Relaxed structures from a DFT study of these cases:
- a parallel bilayer of WS2 on MoS2 in AbA BcB stacking; sites lettered from the bottom, anions in capitals, strained to a common lattice
- a parallel bilayer of WS2 on MoS2 in AbA CaC stacking; sites lettered from the bottom, anions in capitals, strained to a common lattice
- a parallel bilayer of WS2 on MoS2 midway between AbA BcB and AbA CaC stacking; sites lettered from the bottom, anions in capitals, strained to a common lattice

They can include metastable forms, forms that only their symmetry keeps from distorting, and reference structures, such as a clean host or a free molecule. Many lattices were held, and may come from another functional.

A free-standing sheet (1 Mo, 4 S and 1 W atoms), relaxed in r2SCAN+rVV10:
6
Lattice="2.7473 -1.5861 0 2.7473 1.5861 0 0 0 24" pbc="T T F"
S 0 0 7.314
Mo 1.832 0 8.872
S 0 0 10.43
S 1.832 0 13.556
W 3.663 0 15.121
S 1.832 0 16.686

A free-standing sheet (1 Mo, 4 S and 1 W atoms), relaxed in r2SCAN+rVV10:
6
Lattice="2.7473 -1.5861 0 2.7473 1.5861 0 0 0 24" pbc="T T F"
S 0 0 7.317
Mo 1.832 0 8.875
S 0 0 10.433
S 3.663 0 13.553
W 0 0 15.119
S 3.663 0 16.684

A free-standing sheet (1 Mo, 4 S and 1 W atoms), relaxed in r2SCAN+rVV10 with the layers' lateral shift held:
6
Lattice="2.7473 -1.5861 0 2.7473 1.5861 0 0 0 24" pbc="T T F"
S 0 0 7.263
Mo 1.832 0 8.821
S 0 0 10.379
S 2.747 0 13.607
W 4.579 0 15.172
S 2.747 0 16.738

A free-standing sheet (1 Mo, 4 S and 1 W atoms), relaxed in rev-vdW-DF2:
6
Lattice="2.7425 -1.5834 0 2.7425 1.5834 0 0 0 24" pbc="T T F"
S 0 0 7.33
Mo 1.828 0 8.9
S 0 0 10.471
S 1.828 0 13.51
W 3.657 0 15.09
S 1.828 0 16.67

A free-standing sheet (1 Mo, 4 S and 1 W atoms), relaxed in rev-vdW-DF2:
6
Lattice="2.7425 -1.5834 0 2.7425 1.5834 0 0 0 24" pbc="T T F"
S 0 0 7.333
Mo 1.828 0 8.903
S 0 0 10.473
S 3.657 0 13.507
W 0 0 15.088
S 3.657 0 16.668

A free-standing sheet (1 Mo, 4 S and 1 W atoms), relaxed in rev-vdW-DF2 with the layers' lateral shift held:
6
Lattice="2.7425 -1.5834 0 2.7425 1.5834 0 0 0 24" pbc="T T F"
S 0 0 7.275
Mo 1.828 0 8.844
S 0 0 10.415
S 2.743 0 13.566
W 4.571 0 15.146
S 2.742 0 16.726

A free-standing sheet (1 Mo, 4 S and 1 W atoms), relaxed in LDA:
6
Lattice="2.707 -1.5629 0 2.707 1.5629 0 0 0 24" pbc="T T F"
S 0 0 7.419
Mo 1.805 0 8.973
S 0 0 10.53
S 1.805 0 13.447
W 3.609 0 15.014
S 1.805 0 16.581

A free-standing sheet (1 Mo, 4 S and 1 W atoms), relaxed in LDA:
6
Lattice="2.707 -1.5629 0 2.707 1.5629 0 0 0 24" pbc="T T F"
S 0 0 7.423
Mo 1.805 0 8.978
S 0 0 10.534
S 3.609 0 13.442
W 0 0 15.011
S 3.609 0 16.577

A free-standing sheet (1 Mo, 4 S and 1 W atoms), relaxed in LDA with the layers' lateral shift held:
6
Lattice="2.707 -1.5629 0 2.707 1.5629 0 0 0 24" pbc="T T F"
S 0 0 7.347
Mo 1.805 0 8.902
S 0 0 10.458
S 2.707 0 13.518
W 4.512 0 15.086
S 2.706 0 16.653
